Relaxed structures from a DFT study of In on C's site at the coherent twin boundary on (111) in C (Fd-3m)

They can include metastable forms and reference structures, such as a clean host or a free molecule. Learned potentials proposed many of the starting structures, and made any amorphous part.

A guest at one site (C431In, net moment 1 μB), relaxed in r2SCAN:
432
Lattice="7.5515 -4.3599 0 0 8.7197 0 0 0 37.0507" pbc="T T T"
C 3.767 -2.175 1.468
C 6.289 -2.179 1.476
C 0 0 1.487
C 2.521 0.002 1.476
C 5.035 0 1.48
C 1.263 2.181 1.476
C 3.785 2.185 1.468
C 6.294 2.176 1.476
C 0 4.349 1.468
C 2.517 4.36 1.48
C 5.032 4.362 1.476
C 1.258 6.536 1.476
C 5.016 -2.896 1.971
C 1.261 -0.728 1.996
C 3.774 -0.724 1.992
C 6.292 -0.73 1.992
C 0 1.455 1.996
C 2.536 1.463 1.971
C 5.038 1.454 1.992
C 1.26 3.63 1.992
C 3.778 3.636 1.992
C 6.291 3.632 1.996
C 0 5.792 1.972
C 2.514 5.813 1.992
C 5.003 -2.888 3.49
C 1.269 -0.733 3.537
C 3.775 -0.721 3.537
C 6.289 -0.731 3.537
C 0 1.465 3.537
C 2.549 1.471 3.49
C 5.04 1.451 3.537
C 1.264 3.629 3.537
C 3.777 3.639 3.537
C 6.283 3.627 3.537
C 0 5.776 3.49
C 2.512 5.811 3.537
C 6.238 -3.601 4.014
C 5.023 -1.444 4.05
C 3.79 0.731 4.05
C 6.291 0.712 4.05
C 1.314 0.758 4.014
C 2.529 2.915 4.05
C 1.261 5.072 4.05
C 3.762 5.091 4.05
C 0 7.202 4.014
C 2.52 -1.455 4.057
C 0 2.909 4.057
C 5.033 2.905 4.057
C 6.003 -3.466 5.477
C 1.549 0.894 5.477
C 0 6.931 5.477
C 2.516 -1.453 5.606
C 5.004 -1.417 5.614
C 3.823 0.734 5.614
C 6.276 0.681 5.614
C 0 2.905 5.606
C 2.548 2.943 5.614
C 5.036 2.907 5.606
C 1.276 5.041 5.614
C 3.729 5.094 5.614
C 3.761 -2.172 6.134
C 6.244 -2.139 6.119
In 0 0 6.141
C 2.577 0.021 6.119
C 5.035 0 6.132
C 6.282 2.117 6.119
C 1.308 2.22 6.119
C 3.791 2.188 6.134
C 0 4.343 6.134
C 2.517 4.36 6.132
C 4.975 4.381 6.119
C 1.27 6.477 6.119
C 3.767 -2.175 7.689
C 6.284 -2.183 7.699
C 2.52 0.009 7.699
C 5.035 0 7.688
C 1.268 2.177 7.699
C 3.785 2.185 7.689
C 6.3 2.173 7.699
C 0 4.349 7.689
C 2.517 4.36 7.688
C 5.032 4.369 7.699
C 1.252 6.533 7.699
C 0 0 8.022
C 5.028 -2.903 8.214
C 3.775 -0.723 8.211
C 6.29 -0.73 8.211
C 2.524 1.457 8.214
C 5.039 1.452 8.211
C 1.262 3.63 8.211
C 3.777 3.637 8.211
C 0 5.805 8.215
C 2.513 5.812 8.211
C 1.27 -0.734 8.296
C 0 1.466 8.296
C 6.282 3.626 8.296
C 5.035 -2.907 9.791
C 1.288 -0.744 9.841
C 3.78 -0.727 9.787
C 6.292 -0.724 9.787
C 5.033 1.45 9.787
C 0 1.486 9.841
C 2.517 1.453 9.791
C 1.26 3.636 9.787
C 3.772 3.633 9.787
C 6.264 3.616 9.841
C 0 5.814 9.791
C 2.519 5.81 9.787
C 3.778 -2.181 10.304
C 6.289 -2.17 10.324
C 0 0 10.342
C 2.528 -0.001 10.324
C 5.035 0 10.303
C 1.263 2.19 10.324
C 3.774 2.179 10.304
C 6.287 2.171 10.324
C 0 4.361 10.304
C 2.517 4.36 10.303
C 5.024 4.358 10.324
C 1.265 6.531 10.324
C 3.775 -2.18 11.848
C 5.035 0 11.848
C 3.777 2.18 11.848
C 0 4.359 11.848
C 2.517 4.36 11.848
C 6.287 -2.175 11.857
C 0 0 11.864
C 2.525 0.002 11.857
C 1.265 2.185 11.857
C 6.292 2.172 11.857
C 5.027 4.362 11.857
C 1.26 6.532 11.857
C 6.29 -3.632 12.369
C 2.519 -1.455 12.365
C 5.032 -1.452 12.365
C 1.262 0.728 12.369
C 3.779 0.728 12.365
C 6.293 0.723 12.365
C 0 2.908 12.365
C 2.52 2.908 12.365
C 5.033 2.905 12.365
C 1.259 5.083 12.365
C 3.773 5.088 12.365
C 0 7.262 12.369
C 6.291 -3.633 13.904
C 2.518 -1.454 13.903
C 5.033 -1.452 13.903
C 1.261 0.727 13.904
C 3.778 0.727 13.903
C 6.293 0.724 13.903
C 0 2.907 13.903
C 2.519 2.907 13.903
C 5.034 2.906 13.903
C 1.259 5.084 13.903
C 3.774 5.087 13.903
C 0 7.264 13.904
C 5.033 -2.906 14.416
C 1.259 -0.727 14.415
C 3.776 -0.726 14.416
C 6.293 -0.727 14.416
C 0 1.453 14.415
C 2.519 1.454 14.416
C 5.035 1.453 14.416
C 1.259 3.632 14.416
C 3.776 3.634 14.416
C 6.293 3.633 14.415
C 0 5.811 14.416
C 2.517 5.813 14.416
C 5.034 -2.907 15.953
C 1.259 -0.727 15.952
C 3.776 -0.727 15.953
C 6.293 -0.727 15.953
C 0 1.453 15.952
C 2.518 1.453 15.953
C 5.035 1.453 15.953
C 1.259 3.632 15.953
C 3.776 3.633 15.953
C 6.293 3.633 15.952
C 0 5.812 15.953
C 2.517 5.813 15.953
C 3.776 -2.18 16.465
C 6.293 -2.18 16.465
C 0 0 16.464
C 2.517 0 16.465
C 5.035 0 16.465
C 1.259 2.18 16.465
C 3.776 2.18 16.465
C 6.293 2.179 16.465
C 0 4.359 16.465
C 2.517 4.36 16.465
C 5.035 4.36 16.465
C 1.259 6.539 16.465
C 3.776 -2.18 18.002
C 6.293 -2.18 18.002
C 0 0 18.002
C 2.517 0 18.002
C 5.035 0 18.002
C 1.259 2.18 18.002
C 3.776 2.18 18.002
C 6.293 2.18 18.002
C 0 4.359 18.002
C 2.517 4.36 18.002
C 5.035 4.36 18.002
C 1.259 6.539 18.002
C 6.293 -3.634 18.514
C 2.517 -1.454 18.515
C 5.035 -1.454 18.515
C 1.259 0.726 18.514
C 3.776 0.726 18.515
C 6.293 0.726 18.515
C 0 2.906 18.515
C 2.517 2.906 18.515
C 5.035 2.906 18.515
C 1.259 5.086 18.515
C 3.776 5.086 18.515
C 0 7.266 18.514
C 6.293 -3.634 20.052
C 2.517 -1.454 20.052
C 5.035 -1.454 20.052
C 1.259 0.726 20.052
C 3.776 0.726 20.052
C 6.293 0.726 20.052
C 0 2.906 20.052
C 2.517 2.906 20.052
C 5.035 2.906 20.052
C 1.259 5.086 20.052
C 3.776 5.086 20.052
C 0 7.266 20.052
C 5.035 -2.907 20.564
C 1.259 -0.727 20.564
C 3.776 -0.727 20.564
C 6.293 -0.727 20.564
C 0 1.453 20.564
C 2.517 1.453 20.564
C 5.035 1.453 20.564
C 1.259 3.633 20.564
C 3.776 3.633 20.564
C 6.293 3.633 20.564
C 0 5.813 20.564
C 2.517 5.813 20.564
C 5.035 -2.907 22.101
C 1.259 -0.727 22.101
C 3.776 -0.727 22.101
C 6.293 -0.727 22.101
C 0 1.453 22.101
C 2.517 1.453 22.101
C 5.035 1.453 22.101
C 1.259 3.633 22.101
C 3.776 3.633 22.101
C 6.293 3.633 22.101
C 0 5.813 22.101
C 2.517 5.813 22.101
C 3.776 -2.18 22.613
C 6.293 -2.18 22.614
C 0 0 22.614
C 2.517 0 22.614
C 5.035 0 22.613
C 1.259 2.18 22.614
C 3.776 2.18 22.613
C 6.293 2.18 22.614
C 0 4.36 22.613
C 2.517 4.36 22.613
C 5.035 4.36 22.614
C 1.259 6.539 22.614
C 3.776 -2.18 24.151
C 6.293 -2.18 24.151
C 0 0 24.151
C 2.517 0 24.151
C 5.035 0 24.151
C 1.259 2.18 24.151
C 3.776 2.18 24.151
C 6.293 2.18 24.151
C 0 4.36 24.151
C 2.517 4.36 24.151
C 5.035 4.36 24.151
C 1.259 6.539 24.151
C 6.293 -3.634 24.663
C 2.517 -1.454 24.663
C 5.035 -1.454 24.663
C 1.259 0.726 24.663
C 3.776 0.726 24.663
C 6.293 0.726 24.663
C 0 2.906 24.663
C 2.517 2.906 24.663
C 5.035 2.906 24.663
C 1.259 5.086 24.663
C 3.776 5.086 24.663
C 0 7.266 24.663
C 6.293 -3.634 26.199
C 2.517 -1.454 26.199
C 5.035 -1.454 26.199
C 1.259 0.726 26.199
C 3.776 0.726 26.199
C 6.293 0.726 26.199
C 0 2.906 26.199
C 2.517 2.906 26.199
C 5.035 2.906 26.199
C 1.259 5.086 26.199
C 3.776 5.086 26.199
C 0 7.266 26.199
C 5.035 -2.907 26.715
C 1.259 -0.727 26.715
C 3.776 -0.727 26.715
C 6.293 -0.727 26.715
C 0 1.453 26.715
C 2.517 1.453 26.715
C 5.035 1.453 26.715
C 1.259 3.633 26.715
C 3.776 3.633 26.715
C 6.293 3.633 26.715
C 0 5.813 26.715
C 2.517 5.813 26.715
C 5.035 -2.907 28.276
C 1.259 -0.727 28.276
C 3.776 -0.727 28.276
C 6.293 -0.727 28.276
C 0 1.453 28.276
C 2.517 1.453 28.276
C 5.035 1.453 28.276
C 1.259 3.633 28.276
C 3.776 3.633 28.276
C 6.293 3.633 28.276
C 0 5.813 28.276
C 2.517 5.813 28.276
C 6.293 -3.634 28.792
C 2.517 -1.454 28.792
C 5.035 -1.454 28.792
C 1.259 0.726 28.792
C 3.776 0.726 28.792
C 6.293 0.726 28.792
C 0 2.906 28.792
C 2.517 2.906 28.792
C 5.035 2.906 28.792
C 1.259 5.086 28.792
C 3.776 5.086 28.792
C 0 7.266 28.792
C 6.293 -3.634 30.328
C 2.517 -1.454 30.328
C 5.035 -1.454 30.328
C 1.259 0.726 30.328
C 3.776 0.726 30.328
C 6.293 0.726 30.328
C 0 2.906 30.328
C 2.517 2.906 30.328
C 5.035 2.906 30.328
C 1.259 5.086 30.328
C 3.776 5.086 30.328
C 0 7.266 30.328
C 3.776 -2.18 30.841
C 6.293 -2.18 30.84
C 0 0 30.84
C 2.517 0 30.84
C 5.035 0 30.84
C 1.259 2.18 30.84
C 3.776 2.18 30.841
C 6.293 2.18 30.84
C 0 4.36 30.841
C 2.517 4.36 30.84
C 5.035 4.36 30.84
C 1.259 6.539 30.84
C 3.776 -2.18 32.378
C 6.293 -2.18 32.378
C 0 0 32.377
C 2.517 0 32.378
C 5.035 0 32.377
C 1.259 2.179 32.378
C 3.776 2.18 32.378
C 6.293 2.18 32.378
C 0 4.36 32.378
C 2.517 4.36 32.377
C 5.035 4.36 32.378
C 1.259 6.54 32.378
C 5.035 -2.907 32.89
C 1.259 -0.727 32.89
C 3.776 -0.727 32.89
C 6.293 -0.727 32.89
C 0 1.453 32.89
C 2.517 1.453 32.89
C 5.035 1.453 32.89
C 1.259 3.633 32.89
C 3.776 3.633 32.89
C 6.294 3.633 32.89
C 0 5.813 32.89
C 2.517 5.813 32.89
C 5.035 -2.907 34.428
C 1.258 -0.727 34.427
C 3.776 -0.727 34.427
C 6.293 -0.727 34.427
C 0 1.452 34.427
C 2.517 1.453 34.428
C 5.035 1.453 34.427
C 1.259 3.633 34.427
C 3.776 3.633 34.427
C 6.294 3.633 34.427
C 0 5.813 34.428
C 2.517 5.813 34.427
C 6.294 -3.634 34.94
C 2.516 -1.453 34.938
C 5.034 -1.453 34.94
C 1.259 0.726 34.94
C 3.776 0.726 34.94
C 6.293 0.726 34.94
C 0 2.905 34.938
C 2.518 2.907 34.94
C 5.036 2.907 34.938
C 1.259 5.086 34.94
C 3.776 5.086 34.94
C 0 7.267 34.94
C 6.293 -3.634 36.479
C 2.516 -1.452 36.473
C 5.033 -1.453 36.477
C 1.259 0.726 36.479
C 3.777 0.727 36.477
C 6.293 0.725 36.477
C 0 2.904 36.473
C 2.519 2.907 36.477
C 5.037 2.907 36.473
C 1.259 5.085 36.477
C 3.775 5.087 36.477
C 0 7.266 36.479
C 3.771 -2.177 36.985
C 6.293 -2.18 36.989
C 0 0 36.995
C 2.518 0 36.989
C 5.035 0 36.991
C 1.259 2.18 36.989
C 3.781 2.183 36.985
C 6.293 2.179 36.989
C 0 4.353 36.985
C 2.517 4.36 36.991
C 5.034 4.36 36.989
C 1.259 6.539 36.989

A guest at one site (C431In, net moment 1 μB), relaxed in r2SCAN:
432
Lattice="7.5515 -4.3599 0 0 8.7197 0 0 0 37.0507" pbc="T T T"
C 6.277 -2.171 1.457
C 2.525 -0.005 1.466
C 5.035 0.001 1.486
C 7.55 0 1.486
C 1.259 2.189 1.466
C 3.791 2.188 1.457
C 6.294 2.178 1.486
C 2.519 4.359 1.486
C 5.034 4.361 1.486
C 7.543 4.355 1.466
C 1.259 6.521 1.457
C 3.775 6.538 1.486
C 7.518 -2.888 1.95
C 2.551 1.472 1.95
C 1.259 7.954 1.95
C 5.032 -2.906 1.997
C 3.779 -0.729 1.999
C 6.291 -0.726 1.997
C 5.037 1.454 1.997
C 1.259 3.637 1.998
C 3.778 3.634 1.997
C 6.29 3.631 1.998
C 0 5.81 1.997
C 2.517 5.81 1.997
C 7.535 -2.897 3.464
C 3.782 -0.731 3.55
C 2.534 1.463 3.464
C 1.259 3.64 3.55
C 6.287 3.629 3.55
C 1.259 7.973 3.464
C 6.296 -0.727 3.551
C 5.033 1.451 3.551
C 7.55 1.455 3.551
C 3.773 3.633 3.551
C 2.519 5.815 3.551
C 5.036 5.81 3.551
C 1.258 0.726 3.707
C 2.526 -1.453 4.061
C 5.043 -1.458 4.071
C 3.779 0.718 4.061
C 6.293 0.726 4.069
C 0.005 2.913 4.061
C 2.512 2.913 4.061
C 5.026 2.901 4.071
C 7.543 2.907 4.061
C 1.259 5.095 4.071
C 3.776 5.086 4.069
C 6.289 5.078 4.061
C 5.049 -1.462 5.627
C 7.541 -1.392 5.642
In 1.259 0.726 5.593
C 3.835 0.705 5.642
C 6.293 0.726 5.628
C 5.02 2.898 5.627
C 7.504 2.865 5.642
C 2.529 2.968 5.642
C 1.259 5.103 5.627
C 3.776 5.086 5.628
C 6.234 5.065 5.642
C 2.565 7.225 5.642
C 5.082 -0.008 6.146
C 7.535 0.044 6.146
C 6.263 2.142 6.146
C 2.534 4.404 6.146
C 4.988 4.351 6.146
C 3.806 6.503 6.146
C 6.294 -2.181 6.155
C 3.775 2.179 6.155
C 1.259 6.54 6.155
C 2.802 -0.165 6.281
C 1.259 2.509 6.28
C 7.267 4.195 6.28
C 6.291 -2.179 7.702
C 2.571 -0.032 7.742
C 5.049 -0.006 7.708
C 7.549 0.014 7.708
C 1.259 2.241 7.742
C 3.778 2.181 7.702
C 6.282 2.17 7.708
C 7.498 4.328 7.742
C 2.52 4.374 7.708
C 5.021 4.354 7.708
C 1.259 6.537 7.702
C 3.787 6.53 7.708
C 7.542 -2.902 8.224
C 6.299 -0.724 8.225
C 5.035 1.446 8.225
C 2.527 1.458 8.224
C 7.546 1.456 8.225
C 3.77 3.636 8.225
C 2.524 5.816 8.225
C 5.035 5.806 8.225
C 1.259 7.981 8.224
C 3.808 -0.746 8.271
C 6.261 3.614 8.27
C 1.259 3.669 8.27
C 7.549 -2.906 9.79
C 3.794 -0.737 9.812
C 6.298 -0.727 9.794
C 5.033 1.449 9.794
C 2.52 1.454 9.79
C 7.549 1.456 9.794
C 3.772 3.633 9.794
C 6.276 3.622 9.812
C 1.259 3.653 9.812
C 2.52 5.816 9.794
C 5.036 5.808 9.794
C 1.259 7.989 9.79
C 6.294 -2.181 10.309
C 2.521 -0.003 10.308
C 5.041 -0.002 10.318
C 7.55 0.006 10.318
C 1.259 2.183 10.308
C 3.775 2.179 10.309
C 6.289 2.175 10.318
C 2.519 4.366 10.318
C 5.028 4.357 10.318
C 7.548 4.357 10.308
C 1.259 6.54 10.309
C 3.781 6.535 10.318
C 6.294 -2.181 11.847
C 0 -0.001 11.846
C 2.518 -0.001 11.846
C 1.259 2.18 11.846
C 3.776 2.179 11.847
C 1.259 6.54 11.847
C 5.038 0 11.852
C 7.55 0.002 11.852
C 6.292 2.176 11.852
C 2.519 4.362 11.852
C 5.031 4.36 11.852
C 3.777 6.536 11.852
C 6.293 -3.634 12.36
C 2.518 -1.454 12.36
C 5.036 -1.455 12.363
C 1.259 0.726 12.359
C 3.776 0.726 12.36
C 6.293 0.726 12.367
C 0 2.906 12.36
C 2.518 2.906 12.36
C 5.034 2.905 12.363
C 1.259 5.087 12.363
C 3.776 5.086 12.367
C 0 7.266 12.36
C 6.293 -3.634 13.898
C 2.517 -1.454 13.898
C 5.035 -1.454 13.9
C 1.259 0.726 13.897
C 3.776 0.726 13.898
C 6.293 0.726 13.902
C 0 2.906 13.898
C 2.517 2.906 13.898
C 5.034 2.906 13.9
C 1.259 5.087 13.9
C 3.776 5.086 13.902
C 0 7.266 13.898
C 5.035 -2.907 14.412
C 1.259 -0.727 14.41
C 3.776 -0.727 14.411
C 6.293 -0.728 14.412
C 0 1.453 14.41
C 2.517 1.453 14.41
C 5.034 1.453 14.412
C 1.259 3.633 14.411
C 3.776 3.632 14.412
C 6.293 3.633 14.411
C 0 5.813 14.412
C 2.517 5.813 14.412
C 5.035 -2.907 15.949
C 1.259 -0.727 15.948
C 3.776 -0.727 15.948
C 6.293 -0.728 15.949
C 0 1.453 15.948
C 2.517 1.453 15.948
C 5.034 1.453 15.949
C 1.259 3.633 15.948
C 3.776 3.632 15.949
C 6.293 3.633 15.948
C 0 5.813 15.949
C 2.517 5.813 15.949
C 3.776 -2.18 16.461
C 6.293 -2.181 16.461
C 0 -0.001 16.461
C 2.517 -0.001 16.461
C 5.035 -0.001 16.461
C 1.259 2.179 16.461
C 3.776 2.179 16.461
C 6.293 2.179 16.461
C 0 4.359 16.461
C 2.517 4.359 16.461
C 5.035 4.359 16.461
C 1.259 6.539 16.461
C 3.776 -2.18 17.998
C 6.293 -2.181 17.999
C 0 -0.001 17.998
C 2.517 -0.001 17.998
C 5.035 -0.001 17.998
C 1.259 2.179 17.998
C 3.776 2.179 17.999
C 6.293 2.179 17.998
C 0 4.359 17.998
C 2.517 4.359 17.998
C 5.035 4.359 17.998
C 1.259 6.539 17.999
C 6.293 -3.634 18.511
C 2.517 -1.454 18.511
C 5.035 -1.454 18.511
C 1.259 0.726 18.51
C 3.776 0.726 18.511
C 6.293 0.726 18.511
C 0 2.906 18.511
C 2.517 2.906 18.511
C 5.035 2.906 18.511
C 1.259 5.086 18.511
C 3.776 5.086 18.511
C 0 7.266 18.511
C 6.293 -3.634 20.048
C 2.517 -1.454 20.048
C 5.035 -1.454 20.048
C 1.259 0.726 20.048
C 3.776 0.726 20.048
C 6.293 0.726 20.048
C 0 2.906 20.048
C 2.517 2.906 20.048
C 5.035 2.906 20.048
C 1.259 5.086 20.048
C 3.776 5.086 20.048
C 0 7.266 20.048
C 5.035 -2.907 20.56
C 1.259 -0.727 20.56
C 3.776 -0.727 20.56
C 6.293 -0.727 20.56
C 0 1.453 20.56
C 2.517 1.453 20.56
C 5.035 1.453 20.56
C 1.259 3.633 20.56
C 3.776 3.633 20.56
C 6.293 3.633 20.56
C 0 5.813 20.56
C 2.517 5.813 20.56
C 5.035 -2.907 22.098
C 1.259 -0.727 22.098
C 3.776 -0.727 22.098
C 6.293 -0.727 22.098
C 0 1.453 22.098
C 2.517 1.453 22.098
C 5.035 1.453 22.098
C 1.259 3.633 22.098
C 3.776 3.633 22.098
C 6.293 3.633 22.098
C 0 5.813 22.098
C 2.517 5.813 22.098
C 3.776 -2.18 22.61
C 6.293 -2.18 22.61
C 0 -0.001 22.61
C 2.517 -0.001 22.61
C 5.035 -0.001 22.61
C 1.259 2.179 22.61
C 3.776 2.179 22.61
C 6.293 2.179 22.61
C 0 4.359 22.61
C 2.517 4.359 22.61
C 5.035 4.359 22.61
C 1.259 6.539 22.61
C 3.776 -2.18 24.147
C 6.293 -2.18 24.147
C 0 -0.001 24.147
C 2.517 -0.001 24.147
C 5.035 -0.001 24.147
C 1.259 2.179 24.147
C 3.776 2.179 24.147
C 6.293 2.179 24.147
C 0 4.359 24.147
C 2.517 4.359 24.147
C 5.035 4.359 24.147
C 1.259 6.539 24.147
C 6.293 -3.634 24.66
C 2.517 -1.454 24.66
C 5.035 -1.454 24.66
C 1.259 0.726 24.66
C 3.776 0.726 24.66
C 6.293 0.726 24.66
C 0 2.906 24.66
C 2.517 2.906 24.66
C 5.035 2.906 24.66
C 1.259 5.086 24.66
C 3.776 5.086 24.66
C 0 7.266 24.66
C 6.293 -3.634 26.196
C 2.517 -1.454 26.196
C 5.035 -1.454 26.196
C 1.259 0.726 26.196
C 3.776 0.726 26.196
C 6.293 0.726 26.196
C 0 2.906 26.196
C 2.517 2.906 26.196
C 5.035 2.906 26.196
C 1.259 5.086 26.196
C 3.776 5.086 26.196
C 0 7.266 26.196
C 5.035 -2.907 26.712
C 1.259 -0.727 26.712
C 3.776 -0.727 26.712
C 6.293 -0.727 26.712
C 0 1.453 26.712
C 2.517 1.453 26.712
C 5.035 1.453 26.712
C 1.259 3.633 26.712
C 3.776 3.633 26.712
C 6.293 3.633 26.712
C 0 5.813 26.712
C 2.517 5.813 26.712
C 5.035 -2.907 28.273
C 1.259 -0.727 28.273
C 3.776 -0.727 28.273
C 6.293 -0.727 28.273
C 0 1.453 28.273
C 2.517 1.453 28.273
C 5.035 1.453 28.273
C 1.259 3.633 28.273
C 3.776 3.633 28.273
C 6.293 3.633 28.273
C 0 5.813 28.273
C 2.517 5.813 28.273
C 6.293 -3.634 28.789
C 2.517 -1.454 28.789
C 5.035 -1.454 28.789
C 1.259 0.726 28.789
C 3.776 0.726 28.789
C 6.293 0.726 28.789
C 0 2.906 28.789
C 2.517 2.906 28.789
C 5.035 2.906 28.789
C 1.259 5.086 28.789
C 3.776 5.086 28.789
C 0 7.266 28.789
C 6.293 -3.634 30.325
C 2.517 -1.454 30.325
C 5.034 -1.454 30.325
C 1.259 0.726 30.325
C 3.776 0.726 30.325
C 6.293 0.726 30.325
C 0 2.906 30.325
C 2.517 2.906 30.325
C 5.035 2.906 30.325
C 1.259 5.086 30.325
C 3.776 5.086 30.325
C 0 7.266 30.325
C 3.776 -2.18 30.837
C 6.293 -2.18 30.838
C 0 0 30.837
C 2.517 0 30.837
C 5.034 0 30.837
C 1.259 2.179 30.837
C 3.776 2.179 30.838
C 6.293 2.179 30.837
C 0 4.359 30.837
C 2.517 4.359 30.837
C 5.035 4.359 30.837
C 1.259 6.539 30.838
C 3.776 -2.18 32.375
C 6.293 -2.18 32.375
C 0 0 32.375
C 2.517 0 32.375
C 5.034 0 32.375
C 1.259 2.179 32.375
C 3.776 2.18 32.375
C 6.293 2.179 32.375
C 0 4.359 32.375
C 2.517 4.359 32.375
C 5.035 4.36 32.375
C 1.259 6.539 32.375
C 5.034 -2.907 32.887
C 1.259 -0.727 32.888
C 3.775 -0.727 32.886
C 6.293 -0.727 32.887
C 0 1.453 32.888
C 2.517 1.453 32.888
C 5.035 1.453 32.887
C 1.259 3.632 32.886
C 3.776 3.633 32.887
C 6.294 3.633 32.886
C 0 5.812 32.887
C 2.517 5.812 32.887
C 5.033 -2.906 34.425
C 3.775 -0.727 34.423
C 6.292 -0.726 34.425
C 0 1.453 34.426
C 2.518 1.453 34.426
C 5.036 1.453 34.425
C 1.259 3.632 34.423
C 3.777 3.633 34.425
C 6.294 3.633 34.423
C 0 5.811 34.425
C 2.517 5.811 34.425
C 1.259 7.992 34.426
C 5.031 -1.452 34.935
C 7.551 -1.453 34.936
C 1.259 0.726 34.939
C 3.777 0.726 34.936
C 6.293 0.726 34.939
C 2.518 2.907 34.936
C 5.038 2.908 34.935
C 1.259 5.082 34.935
C 3.776 5.086 34.939
C 6.292 5.086 34.936
C 0 7.265 34.936
C 2.518 7.265 34.936
C 5.03 -1.451 36.471
C 7.549 -1.451 36.473
C 1.259 0.726 36.477
C 3.779 0.727 36.473
C 6.293 0.726 36.479
C 2.52 2.908 36.473
C 5.039 2.909 36.472
C 1.259 5.081 36.472
C 3.776 5.086 36.479
C 6.29 5.087 36.473
C 0 7.262 36.473
C 2.518 7.262 36.473
C 6.282 -2.174 36.978
C 2.521 -0.003 36.984
C 5.034 0 36.991
C 1.259 2.184 36.984
C 3.786 2.186 36.978
C 6.294 2.179 36.991
C -0.001 4.359 36.991
C 2.518 4.359 36.991
C 5.035 4.36 36.991
C 7.547 4.357 36.984
C 1.259 6.527 36.978
C 3.775 6.539 36.991
